Relaxed crystal structures

KAsS2 (Cc), relaxed in r2SCAN+rVV10:
{"group": "Cc", "cell": {"a": 8.271, "b": 9.392, "c": 6.512, "beta": 119.11}, "sites": [["K", "4a", 0, 0.6499, 0.25], ["As", "4a", -0.016, 0.0704, 0.2809], ["S", "4a", 0.1878, 0.9392, 0.2187], ["S", "4a", 0.7864, 0.9143, 0.2911]]}

TlAsS2 (R-3), relaxed in r2SCAN+rVV10:
{"group": "R-3", "cell": {"a": 13.932, "c": 11.549}, "sites": [["Tl", "18f", 0.2757, 0.1989, 1.0033], ["As", "18f", 0.1275, 0.1663, 0.3345], ["S", "18f", 0.1566, 0.0349, 0.2388], ["S", "18f", 0.2465, 0.3043, 0.2258]]}

TlAlS2 (Pnma), relaxed in r2SCAN+rVV10:
{"group": "Pnma", "cell": {"a": 6.191, "b": 3.692, "c": 17.269}, "sites": [["Tl", "4c", 0.7014, 0.75, 0.4365], ["Al", "4c", 0.1308, 0.25, 0.3132], ["S", "4c", 0.766, 0.25, 0.307], ["S", "4c", 0.2208, 0.75, 0.3831]]}

TlAlS2 (I-4m2), relaxed in r2SCAN+rVV10:
{"group": "I-4m2", "cell": {"a": 3.646, "c": 13.7}, "sites": [["Tl", "2a", 0, 0, 0], ["Al", "2c", 0, 0.5, 0.25], ["S", "4e", 0, 0, 0.3492]]}

KSbS2 (P21/c), relaxed in r2SCAN+rVV10:
{"group": "P2_1/c", "cell": {"a": 6.344, "b": 6.092, "c": 12.345, "beta": 93.29}, "sites": [["K", "4e", 0.4892, 0.2302, 0.1232], ["Sb", "4e", 0.0294, 0.7413, 0.14], ["S", "4e", -0.0112, 0.1537, 0.1619], ["S", "4e", 0.3956, 0.728, 0.123]]}

KSbS2 (P21/c), relaxed in r2SCAN+rVV10:
{"group": "P2_1/c", "cell": {"a": 6.212, "b": 6.054, "c": 12.693, "beta": 93.58}, "sites": [["K", "4e", 0.7485, 0.2422, 0.4984], ["Sb", "4e", 0.778, 0.7694, 0.2619], ["S", "4e", 0.829, 0.185, 0.2483], ["S", "4e", 0.7436, 0.742, 0.4446]]}

TlBS2 (R-3c), relaxed in r2SCAN+rVV10:
{"group": "R-3c", "cell": {"a": 15.955, "c": 7.828}, "sites": [["Tl", "18e", 0.4616, 0, 0.25], ["B", "18e", 0.1113, 0, 0.25], ["S", "18e", 0.2229, 0, 0.25], ["S", "18e", 0.883, 0, 0.25]]}
